Relaxed point defects in Zn2MnTe3 (Cmc21)

Each is one defect in a periodic cell, named by the atoms that it adds and removes. Nearby atoms may have rearranged, and its site needn't be the most stable one. Unless it was free, the lattice is the bulk crystal's, which may come from another functional.

One Mn vacancy (Mn11Te36Zn24, net moment 3.5 μB), relaxed in r2SCAN:
71
Lattice="0 7.5562 -7.1634 13.1169 15.1123 -14.3269 0 0 -21.4903" pbc="T T T"
Te 8.805 16.397 -36.719
Zn 10.918 17.685 -35.705
Te 8.8 13.912 -33.135
Te 11.017 17.592 -33.094
Zn 8.83 16.429 -32.25
Zn 10.91 20.066 -32.266
Mn 6.56 12.639 -32.224
Zn 10.977 12.649 -32.235
Te 4.314 8.841 -29.555
Te 10.907 12.6 -29.561
Te 8.803 16.391 -29.576
Te 6.56 12.701 -29.504
Zn 8.783 13.909 -28.658
Zn 10.98 17.638 -28.672
Mn 6.56 10.111 -28.635
Te 4.321 6.356 -25.972
Te 8.802 13.886 -25.994
Te 10.886 17.692 -25.996
Te 0.002 6.388 -25.892
Te 6.56 10.039 -25.909
Zn 2.144 5.093 -25.071
Zn 4.29 8.872 -25.087
Mn 6.559 12.629 -25.07
Zn 8.78 16.37 -25.07
Te 2.213 5.043 -22.398
Te 4.317 8.834 -22.413
Te 10.891 12.588 -22.424
Te 8.804 16.384 -22.407
Te 0.001 1.361 -22.336
Te 6.56 12.699 -22.338
Mn 0.001 6.376 -21.474
Zn 4.337 6.353 -21.495
Mn 6.56 10.096 -21.484
Zn 8.784 13.892 -21.487
Zn 10.92 17.691 -21.477
Zn 2.202 2.571 -21.378
Te 2.103 2.479 -18.767
Te 0.001 6.241 -18.761
Te 4.317 6.33 -18.831
Te 6.56 10.028 -18.751
Te 8.797 13.91 -18.821
Te 10.885 17.704 -18.822
Zn 2.209 4.953 -17.939
Zn 4.339 8.814 -17.906
Mn 6.56 12.625 -17.897
Zn 10.921 12.615 -17.893
Zn 8.774 16.395 -17.883
Te 0.001 1.322 -15.291
Te 2.229 5.031 -15.261
Te 4.316 8.828 -15.243
Te 10.899 12.626 -15.226
Te 6.56 12.702 -15.17
Zn 2.139 2.526 -14.345
Mn 0.001 6.315 -14.335
Zn 4.336 6.336 -14.324
Mn 6.56 10.101 -14.316
Zn 8.768 13.916 -14.297
Te 2.233 2.579 -11.67
Te 4.323 6.354 -11.658
Te 0.001 6.271 -11.602
Te 6.56 10.041 -11.587
Mn 0.001 1.285 -10.756
Zn 2.199 5.059 -10.73
Zn 4.346 8.839 -10.72
Te 2.221 5.069 -8.063
Te 0.001 1.358 -8.019
Zn 2.199 2.578 -7.15
Mn 0.002 6.351 -7.08
Zn 4.351 6.359 -7.133
Te 2.235 2.592 -4.495
Mn 0.002 1.308 -3.565
